Relaxed surfaces of Fe8Co7Ni (Pm-3m)

Miller indices refer to the conventional cell with roughly a = 5.7 Å. A slab's termination, or an adsorbate's site, needn't be the most stable one. Unless it was free, the lattice is the bulk crystal's, which may come from another functional.

A (110) slab (21 Co, 24 Fe and 3 Ni atoms, net moment 111.7 μB), relaxed in r2SCAN with the first 16 atoms held:
48
Lattice="5.6751 0 0 0 8.0258 0 0 0 24.1804" pbc="T T F"
Fe 1.425 0 11.099
Fe 4.251 0 11.099
Co 0 2.006 11.091
Co 2.838 2.006 11.091
Fe 1.425 4.013 11.083
Fe 4.251 4.013 11.083
Co 0 6.019 11.091
Co 2.838 6.019 11.091
Co 0 0 13.097
Co 2.838 0 13.097
Fe 1.425 1.998 13.097
Fe 4.251 1.998 13.097
Ni 0 4.013 13.097
Co 2.838 4.013 13.097
Fe 1.425 6.027 13.097
Fe 4.251 6.027 13.097
Fe 1.437 0 7.029
Fe 4.238 0 7.029
Fe 1.411 4.013 7.071
Fe 4.264 4.013 7.071
Co 0 1.994 7.192
Co 2.838 2 7.177
Co 0 6.032 7.192
Co 2.838 6.025 7.177
Ni 0 0 9.08
Co 2.838 0 9.088
Fe 1.426 2.016 9.069
Fe 4.249 2.016 9.069
Co 0 4.013 9.096
Co 2.838 4.013 9.087
Fe 1.426 6.01 9.069
Fe 4.249 6.01 9.069
Fe 1.432 0 15.104
Fe 4.243 0 15.104
Co 0 2.006 15.097
Co 2.838 2.009 15.102
Fe 1.427 4.013 15.129
Fe 4.248 4.013 15.129
Co 0 6.02 15.097
Co 2.838 6.017 15.102
Ni 0 0 16.977
Co 2.838 0 17.011
Co 0 4.013 17.006
Co 2.838 4.013 17.012
Fe 1.421 2.012 17.136
Fe 4.254 2.012 17.136
Fe 1.421 6.014 17.136
Fe 4.254 6.014 17.136

A (100) slab (14 Co, 16 Fe and 2 Ni atoms, net moment 75.7 μB), relaxed in r2SCAN with the first 16 atoms held:
32
Lattice="5.6751 0 0 0 5.6751 0 0 0 24.0656" pbc="T T F"
Fe 1.425 1.425 9.896
Fe 4.251 1.425 9.896
Fe 1.425 4.251 9.896
Fe 4.251 4.251 9.896
Ni 0 0 11.321
Co 2.838 0 11.321
Co 0 2.838 11.321
Co 2.838 2.838 11.321
Fe 1.425 1.425 12.745
Fe 4.251 1.425 12.745
Fe 1.425 4.251 12.745
Fe 4.251 4.251 12.745
Co 0 0 14.158
Co 2.838 0 14.158
Co 0 2.838 14.158
Co 2.838 2.838 14.158
Fe 1.383 1.383 7.116
Fe 4.292 1.383 7.116
Fe 1.383 4.292 7.116
Fe 4.292 4.292 7.116
Co 2.838 2.838 8.444
Co 0 0 8.505
Co 2.838 0 8.474
Co 0 2.838 8.474
Fe 1.434 1.434 15.634
Fe 4.241 1.434 15.634
Fe 1.434 4.241 15.634
Fe 4.241 4.241 15.634
Ni 0 0 16.879
Co 2.838 0 16.898
Co 0 2.838 16.898
Co 2.838 2.838 16.904

A (210) slab (35 Co, 40 Fe and 5 Ni atoms, net moment 188.6 μB), relaxed in r2SCAN with the first 28 atoms held:
80
Lattice="5.6751 0 0 0 12.6898 0 0 0 26.8195" pbc="T T F"
Co 0 0 11.504
Co 2.838 0 11.504
Co 0 6.345 11.504
Co 2.838 6.345 11.504
Fe 1.425 1.901 12.146
Fe 4.251 1.901 12.146
Fe 1.425 8.241 12.136
Fe 4.251 8.241 12.136
Co 0 3.807 12.773
Co 2.838 3.807 12.773
Ni 0 10.152 12.773
Co 2.838 10.152 12.773
Fe 1.425 5.713 13.399
Fe 4.251 5.713 13.399
Fe 1.425 12.063 13.41
Fe 4.251 12.063 13.41
Co 0 1.269 14.042
Co 2.838 1.269 14.042
Co 0 7.614 14.042
Co 2.838 7.614 14.042
Fe 1.425 3.165 14.674
Fe 4.251 3.165 14.674
Fe 1.425 9.515 14.684
Fe 4.251 9.515 14.684
Ni 0 5.076 15.311
Co 2.838 5.076 15.311
Co 0 11.421 15.311
Co 2.838 11.421 15.311
Fe 1.412 12.084 7.163
Fe 4.263 12.084 7.163
Co 0 1.227 7.813
Co 2.838 1.223 7.809
Co 2.838 7.619 7.817
Ni 0 7.638 7.859
Fe 1.455 3.171 8.292
Fe 4.221 3.171 8.292
Fe 1.44 9.502 8.279
Fe 4.235 9.502 8.279
Co 2.838 5.029 9.016
Co 0 5.054 9.005
Co 0 11.394 8.968
Co 2.838 11.394 8.964
Fe 1.424 0.623 9.611
Fe 4.251 0.623 9.611
Fe 1.441 6.948 9.573
Fe 4.234 6.948 9.573
Ni 0 2.549 10.223
Co 2.838 2.539 10.241
Co 0 8.884 10.234
Co 2.838 8.891 10.242
Fe 1.421 4.456 10.842
Fe 4.254 4.456 10.842
Fe 1.425 10.781 10.859
Fe 4.25 10.781 10.859
Fe 1.429 7.001 15.944
Fe 4.246 7.001 15.944
Fe 1.433 0.629 15.966
Fe 4.242 0.629 15.966
Co 0 2.539 16.58
Co 2.838 2.539 16.589
Co 0 8.882 16.571
Co 2.838 8.888 16.578
Fe 1.428 4.45 17.214
Fe 4.247 4.45 17.214
Fe 1.411 10.802 17.257
Fe 4.265 10.802 17.257
Co 2.838 0.006 17.822
Ni 0 0.059 17.789
Co 0 6.38 17.828
Co 2.838 6.389 17.845
Fe 1.411 1.936 18.514
Fe 4.264 1.936 18.514
Fe 1.396 8.306 18.52
Fe 4.279 8.306 18.52
Co 0 3.882 19.011
Co 2.838 3.877 19.026
Co 0 10.166 19.011
Co 2.838 10.18 19.005
Fe 1.415 5.723 19.65
Fe 4.26 5.723 19.65

A (211) slab (35 Co, 40 Fe and 5 Ni atoms, net moment 187.6 μB), relaxed in r2SCAN with the first 32 atoms held:
80
Lattice="8.0258 0 0 0 9.8295 0 0 0 24.5799" pbc="T T F"
Fe 1.998 2.454 10.55
Fe 6.027 2.454 10.55
Co 2.006 0 10.555
Co 6.019 0 10.555
Co 2.006 4.915 10.555
Co 6.019 4.915 10.555
Fe 2.015 7.375 10.559
Fe 6.011 7.375 10.559
Fe 0 0.822 11.704
Fe 4.013 0.809 11.713
Co 0 3.276 11.713
Ni 4.013 3.276 11.713
Fe 0 5.731 11.723
Fe 4.013 5.744 11.713
Co 0 8.191 11.713
Co 4.013 8.191 11.713
Co 2.006 1.638 12.872
Co 6.019 1.638 12.872
Fe 1.998 4.099 12.876
Fe 6.027 4.099 12.876
Co 2.006 6.553 12.872
Co 6.019 6.553 12.872
Fe 2.015 9.007 12.867
Fe 6.011 9.007 12.867
Ni 0 0 14.03
Co 4.013 0 14.03
Fe 0 2.467 14.03
Fe 4.013 2.454 14.039
Co 0 4.915 14.03
Co 4.013 4.915 14.03
Fe 0 7.362 14.03
Fe 4.013 7.375 14.021
Fe 0 2.393 7.175
Fe 4.013 2.374 7.179
Co 0 4.874 7.244
Co 4.013 4.875 7.221
Fe 0 7.296 7.159
Fe 4.013 7.325 7.169
Co 0 9.779 7.237
Ni 4.013 9.767 7.288
Fe 1.993 0.834 8.164
Fe 6.033 0.834 8.164
Co 2.008 3.271 8.24
Co 6.018 3.271 8.24
Fe 2.019 5.744 8.156
Fe 6.006 5.744 8.156
Co 1.996 8.176 8.25
Co 6.029 8.176 8.25
Co 0 1.638 9.41
Co 4.013 1.647 9.422
Fe 0 4.082 9.393
Fe 4.013 4.1 9.375
Ni 0 6.548 9.423
Co 4.013 6.55 9.412
Fe 0 9.02 9.398
Fe 4.013 9.001 9.419
Fe 2.016 0.822 15.198
Fe 6.009 0.822 15.198
Co 2.007 3.278 15.164
Co 6.019 3.278 15.164
Fe 1.999 5.727 15.184
Fe 6.027 5.727 15.184
Co 2.003 8.196 15.17
Co 6.023 8.196 15.17
Co 0 1.64 16.327
Co 4.013 1.65 16.345
Ni 4.013 6.576 16.34
Fe 0 4.085 16.427
Fe 4.013 4.069 16.414
Co 0 6.567 16.353
Fe 4.013 9.015 16.424
Fe 0 8.981 16.451
Co 2.021 4.952 17.343
Co 6.005 4.952 17.343
Co 2.002 0.04 17.357
Co 6.024 0.04 17.357
Fe 1.999 2.542 17.396
Fe 6.026 2.542 17.396
Fe 1.989 7.462 17.408
Fe 6.037 7.462 17.408
